Relaxed surfaces of PtGe4 (Ccce)

Miller indices refer to the conventional cell with roughly a = 6.0 Å, b = 10.3 Å, c = 6.0 Å. A slab's termination, or an adsorbate's site, needn't be the most stable one. Unless it was free, the lattice is the bulk crystal's, which may come from another functional.

A (010) slab with H added as an adsorbate (Ge16HPt4), relaxed in RPBE with the first 15 atoms held:
21
Lattice="0 6.008 0 -6.0374 0 0 0 0 24.6333" pbc="T T F"
Ge -4.278 3.249 7.084
Ge -1.759 5.763 7.084
Ge -1.753 3.24 7.163
Ge -4.284 5.772 7.163
Pt 0 1.502 7.289
Ge -0.948 0.56 9.705
Ge -5.089 2.444 9.705
Ge -2.089 3.584 9.752
Ge -3.948 5.428 9.752
Pt -3.019 1.502 11.067
Pt 0 4.506 11.066
Ge -5.108 0.58 12.381
Ge -0.929 2.424 12.381
Ge -3.967 3.564 12.429
Ge -2.071 5.448 12.429
Pt -3.347 4.179 14.828
Ge -5.004 0.065 14.933
Ge -1.439 2.537 14.934
Ge -1.522 5.988 14.923
Ge -5.019 2.522 15.696
H -5.003 2.541 17.268

A (010) slab with H added as an adsorbate (Ge16HPt4), relaxed in RPBE with the first 15 atoms held:
21
Lattice="0 6.008 0 -6.0374 0 0 0 0 24.6333" pbc="T T F"
Ge -4.278 3.249 7.084
Ge -1.759 5.763 7.084
Ge -1.753 3.24 7.163
Ge -4.284 5.772 7.163
Pt 0 1.502 7.289
Ge -0.948 0.56 9.705
Ge -5.089 2.444 9.705
Ge -2.089 3.584 9.752
Ge -3.948 5.428 9.752
Pt -3.019 1.502 11.067
Pt 0 4.506 11.066
Ge -5.108 0.58 12.381
Ge -0.929 2.424 12.381
Ge -3.967 3.564 12.429
Ge -2.071 5.448 12.429
Ge -4.777 0.247 14.942
Ge -1.268 0.236 14.931
Ge -4.765 2.774 14.933
Ge -1.256 2.764 14.942
Pt -3.016 4.51 15.232
H -3.024 4.499 16.8
